Relaxed crystal structures

La3AlO6 (Cmc21), relaxed in r2SCAN+U:
{"group": "Cmc2_1", "cell": {"a": 9.367, "b": 11.782, "c": 5.637}, "sites": [["La", "4a", 0, 0.1062, 0], ["La", "8b", 0.1929, 0.3924, 0.0357], ["Al", "4a", 0, 0.307, 0.5763], ["O", "4a", 0, 0.2875, 0.2642], ["O", "4a", 0, 0.4487, 0.6876], ["O", "8b", 0.147, 0.2418, 0.726], ["O", "8b", 0.159, 0.0107, 0.2715]]}

La2O3 (P-3m1), relaxed in r2SCAN+U:
{"group": "P-3m1", "cell": {"a": 3.935, "c": 6.126}, "sites": [["La", "2d", "1/3", "2/3", 0.2461], ["O", "2d", "1/3", "2/3", 0.6461], ["O", "1a", 0, 0, 0]]}

K2Zr2O5 (Pnna), relaxed in r2SCAN+U:
{"group": "Pnna", "cell": {"a": 5.854, "b": 10.799, "c": 8.725}, "sites": [["K", "8e", 0.0653, 0.1668, 0.0756], ["Zr", "8e", 0.0315, 0.0764, 0.6603], ["O", "4c", 0.25, 0, 0.2434], ["O", "4c", 0.25, 0, 0.8249], ["O", "4d", 0.4909, 0.25, 0.25], ["O", "8e", 0.1268, 0.6065, 0.949]]}

BaSr4O5 (C2/m), relaxed in r2SCAN+U:
{"group": "C2/m", "cell": {"a": 12.295, "b": 3.698, "c": 9.095, "beta": 119.55}, "sites": [["Ba", "2a", 0, 0, 0], ["Sr", "4i", 0.1982, 0, 0.7963], ["Sr", "4i", 0.399, 0, 0.5952], ["O", "2c", 0, 0, 0.5], ["O", "4i", 0.2038, 0, 0.309], ["O", "4i", 0.3943, 0, 0.108]]}

BaSr4O5 (R-3m), relaxed in r2SCAN+U:
{"group": "R-3m", "cell": {"a": 3.697, "c": 45.481}, "sites": [["Ba", "3a", 0, 0, 0], ["Sr", "6c", 0, 0, 0.1991], ["Sr", "6c", 0, 0, 0.4026], ["O", "6c", 0, 0, 0.1017], ["O", "6c", 0, 0, 0.2965], ["O", "3b", 0, 0, 0.5]]}

Sr2CeO4 (Pbam), relaxed in r2SCAN+U:
{"group": "Pbam", "cell": {"a": 6.118, "b": 10.336, "c": 3.617}, "sites": [["Sr", "4g", 0.0637, 0.3207, 0], ["Ce", "2b", 0, 0, 0.5], ["O", "4g", 0.2267, 0.0431, 0], ["O", "4h", 0.1434, 0.8058, 0.5]]}

Y2Te5O13 (P-1), relaxed in r2SCAN+U:
{"group": "P-1", "cell": {"a": 6.983, "b": 8.688, "c": 10.654, "alpha": 88.93, "beta": 86.94, "gamma": 75.02}, "sites": [["Y", "2i", 0.0019, 0.2633, 0.2625], ["Y", "2i", 0.4469, 0.4734, 0.3213], ["Te", "2i", 0.1213, 0.349, 0.6097], ["Te", "2i", 0.1552, 0.8059, 0.1411], ["Te", "2i", 0.2744, 0.394, 0.9875], ["Te", "2i", 0.2918, 0.8771, 0.4756], ["Te", "2i", 0.4375, 0.8998, 0.801], ["O", "2i", 0.0478, 0.3501, 0.0661], ["O", "2i", 0.064, 0.0161, 0.1937], ["O", "2i", 0.063, 0.2661, 0.7777], ["O", "2i", 0.0622, 0.8187, 0.5361], ["O", "2i", 0.1221, 0.4923, 0.3929], ["O", "2i", 0.235, 0.4939, 0.6859], ["O", "2i", 0.3133, 0.7344, 0.7874], ["O", "2i", 0.3285, 0.7412, 0.2714], ["O", "2i", 0.3307, 0.226, 0.2781], ["O", "2i", 0.3358, 0.5135, 0.1174], ["O", "2i", 0.3457, 0.9791, 0.6251], ["O", "2i", 0.4598, 0.1956, 0.0227], ["O", "2i", 0.4639, 0.6715, 0.4983]]}
